Relaxed crystal structures

LiUTe2 (P-3m1), relaxed in r2SCAN+rVV10:
{"group": "P-3m1", "cell": {"a": 4.269, "c": 7.311}, "sites": [["Li", "1a", 0, 0, 0], ["U", "1b", 0, 0, 0.5], ["Te", "2d", "1/3", "2/3", 0.2349]]}

LiTiS2 (P-3m1), relaxed in r2SCAN+rVV10:
{"group": "P-3m1", "cell": {"a": 3.461, "c": 6.129}, "sites": [["Li", "1a", 0, 0, 0], ["Ti", "1b", 0, 0, 0.5], ["S", "2d", "1/3", "2/3", 0.263]]}

LiYS2 (P-3m1), relaxed in r2SCAN+rVV10:
{"group": "P-3m1", "cell": {"a": 3.837, "c": 6.428}, "sites": [["Li", "1a", 0, 0, 0], ["Y", "1b", 0, 0, 0.5], ["S", "2d", "1/3", "2/3", 0.2515]]}

LiIrS2 (P-3m1), relaxed in r2SCAN+rVV10:
{"group": "P-3m1", "cell": {"a": 3.603, "c": 5.568}, "sites": [["Li", "1a", 0, 0, 0], ["Ir", "1b", 0, 0, 0.5], ["S", "2d", "1/3", "2/3", 0.2874]]}

LiPd2H (P-3m1), relaxed in r2SCAN:
{"group": "P-3m1", "cell": {"a": 2.811, "c": 6.636}, "sites": [["Li", "1a", 0, 0, 0], ["H", "1b", 0, 0, 0.5], ["Pd", "2d", "1/3", "2/3", 0.3184]]}

LiRhO2 (P-3m1), relaxed in r2SCAN+rVV10:
{"group": "P-3m1", "cell": {"a": 2.987, "c": 4.945}, "sites": [["Li", "1a", 0, 0, 0], ["Rh", "1b", 0, 0, 0.5], ["O", "2d", "1/3", "2/3", 0.2726]]}

LiIr3 (P-3m1), relaxed in r2SCAN+rVV10:
{"group": "P-3m1", "cell": {"a": 2.689, "c": 8.851}, "sites": [["Li", "1a", 0, 0, 0], ["Ir", "1b", 0, 0, 0.5], ["Ir", "2d", "1/3", "2/3", 0.251]]}

LiIr (P63/mmc), relaxed in r2SCAN+rVV10:
{"group": "P6_3/mmc", "cell": {"a": 2.641, "c": 8.7}, "sites": [["Li", "2a", 0, 0, 0], ["Ir", "2c", "1/3", "2/3", 0.25]]}

Li2RhIr (P-3m1), relaxed in r2SCAN:
{"group": "P-3m1", "cell": {"a": 2.647, "c": 8.688}, "sites": [["Rh", "1a", 0, 0, 0], ["Ir", "1b", 0, 0, 0.5], ["Li", "2d", "1/3", "2/3", 0.2488]]}

LiIr2Zn (P-3m1), relaxed in r2SCAN:
{"group": "P-3m1", "cell": {"a": 2.731, "c": 8.45}, "sites": [["Li", "1a", 0, 0, 0], ["Zn", "1b", 0, 0, 0.5], ["Ir", "2d", "1/3", "2/3", 0.2559]]}

LiTiTe2 (P-3m1), relaxed in r2SCAN+rVV10:
{"group": "P-3m1", "cell": {"a": 3.979, "c": 6.84}, "sites": [["Li", "1a", 0, 0, 0], ["Ti", "1b", 0, 0, 0.5], ["Te", "2d", "1/3", "2/3", 0.2603]]}

LiIrTe2 (P-3m1), relaxed in r2SCAN:
{"group": "P-3m1", "cell": {"a": 4.105, "c": 6.044}, "sites": [["Li", "1a", 0, 0, 0], ["Ir", "1b", 0, 0, 0.5], ["Te", "2d", "1/3", "2/3", 0.2866]]}
